Relaxed surfaces of Nd3CuO (Cmcm)

Miller indices refer to the conventional cell with roughly a = 3.8 Å, b = 12.4 Å, c = 9.8 Å. A slab's termination, or an adsorbate's site, needn't be the most stable one. Unless it was free, the lattice is the bulk crystal's, which may come from another functional.

A (130) slab with H added as an adsorbate (8 Cu, 1 H, 24 Nd and 8 O atoms, net moment 0.1 μB), relaxed in r2SCAN with the first 20 atoms held:
41
Lattice="8.388 0 0 0 9.7602 0 0 0 25.2633" pbc="T T F"
Cu 2.254 7.32 6.784
Nd 5.239 7.32 6.758
Nd 8.23 5.474 6.956
Nd 8.23 9.166 6.956
O 5.865 4.964 7.269
O 5.865 9.677 7.269
Nd 3.44 0.569 7.624
Nd 3.44 4.311 7.624
Nd 6.384 2.44 7.714
Cu 0.967 2.44 7.908
Cu 8.22 7.32 9.146
Nd 2.796 7.32 9.478
Nd 5.84 5.515 9.751
Nd 5.84 9.125 9.751
O 3.373 0.034 9.989
O 3.373 4.846 9.989
Nd 0.917 0.606 10.274
Nd 0.917 4.274 10.274
Nd 4.02 2.44 10.583
Cu 6.98 2.44 10.561
Nd 0.162 7.32 12.179
Cu 5.591 7.32 12.236
Nd 3.272 5.486 12.486
Nd 3.272 9.154 12.486
O 0.82 4.913 12.802
O 0.82 9.727 12.802
Nd 6.735 0.636 13.041
Nd 6.735 4.244 13.041
Nd 1.404 2.44 13.279
Cu 4.36 2.44 13.621
Cu 3.255 7.32 14.815
Nd 6.207 7.32 15.111
Nd 0.758 5.481 15.16
Nd 0.758 9.159 15.16
O 6.716 0.101 15.496
O 6.716 4.779 15.496
Nd 4.349 0.603 15.819
Nd 4.349 4.277 15.819
Cu 1.918 2.44 15.967
Nd 7.353 2.44 16.034
H 8.242 7.32 16.31

A (130) slab with CO added as an adsorbate (1 C, 8 Cu, 24 Nd and 9 O atoms, net moment 0.7 μB), relaxed in r2SCAN with the first 20 atoms held:
42
Lattice="8.388 0 0 0 9.7602 0 0 0 25.2633" pbc="T T F"
Cu 2.254 7.32 6.784
Nd 5.239 7.32 6.758
Nd 8.23 5.474 6.956
Nd 8.23 9.166 6.956
O 5.865 4.964 7.269
O 5.865 9.677 7.269
Nd 3.44 0.569 7.624
Nd 3.44 4.311 7.624
Nd 6.384 2.44 7.714
Cu 0.967 2.44 7.908
Cu 8.22 7.32 9.146
Nd 2.796 7.32 9.478
Nd 5.84 5.515 9.751
Nd 5.84 9.125 9.751
O 3.373 0.034 9.989
O 3.373 4.846 9.989
Nd 0.917 0.606 10.274
Nd 0.917 4.274 10.274
Nd 4.02 2.44 10.583
Cu 6.98 2.44 10.561
Nd 0.175 7.302 12.122
Cu 5.59 7.311 12.233
Nd 3.29 5.497 12.456
Nd 3.279 9.198 12.558
O 0.762 4.923 12.733
O 0.826 9.695 12.764
Nd 6.666 4.121 13.022
Nd 6.806 0.592 13.058
Nd 1.405 2.524 13.328
Cu 4.391 2.087 13.766
Cu 3.409 7.245 14.796
Nd 0.869 5.502 15.108
Nd 6.241 7.056 15.055
Nd 0.807 9.076 15.163
O 6.764 4.709 15.443
O 6.963 0.045 15.52
Cu 2.434 1.501 15.629
C 1.693 3.261 15.721
Nd 4.142 4.058 15.882
Nd 7.54 2.488 16.009
Nd 4.734 0.127 16.127
O 1.862 4.128 16.767

A (130) slab (8 Cu, 24 Nd and 8 O atoms, net moment 0.7 μB), relaxed in r2SCAN with the first 20 atoms held:
40
Lattice="8.388 0 0 0 9.7602 0 0 0 25.2633" pbc="T T F"
Cu 2.254 7.32 6.784
Nd 5.239 7.32 6.758
Nd 8.23 5.474 6.956
Nd 8.23 9.166 6.956
O 5.865 4.964 7.269
O 5.865 9.677 7.269
Nd 3.44 0.569 7.624
Nd 3.44 4.311 7.624
Nd 6.384 2.44 7.714
Cu 0.967 2.44 7.908
Cu 8.22 7.32 9.146
Nd 2.796 7.32 9.478
Nd 5.84 5.515 9.751
Nd 5.84 9.125 9.751
O 3.373 0.034 9.989
O 3.373 4.846 9.989
Nd 0.917 0.606 10.274
Nd 0.917 4.274 10.274
Nd 4.02 2.44 10.583
Cu 6.98 2.44 10.561
Nd 0.161 7.32 12.186
Cu 5.587 7.32 12.197
Nd 3.275 5.487 12.493
Nd 3.275 9.155 12.491
O 0.82 4.912 12.777
O 0.824 9.73 12.778
Nd 6.736 0.642 13.022
Nd 6.737 4.239 13.021
Nd 1.401 2.441 13.286
Cu 4.359 2.439 13.624
Cu 3.225 7.327 14.859
Nd 6.195 7.321 15.049
Nd 0.749 5.445 15.142
Nd 0.751 9.196 15.141
O 6.714 0.09 15.505
O 6.718 4.792 15.503
Nd 4.351 0.595 15.823
Nd 4.349 4.285 15.815
Cu 1.942 2.441 15.982
Nd 7.346 2.44 16.015
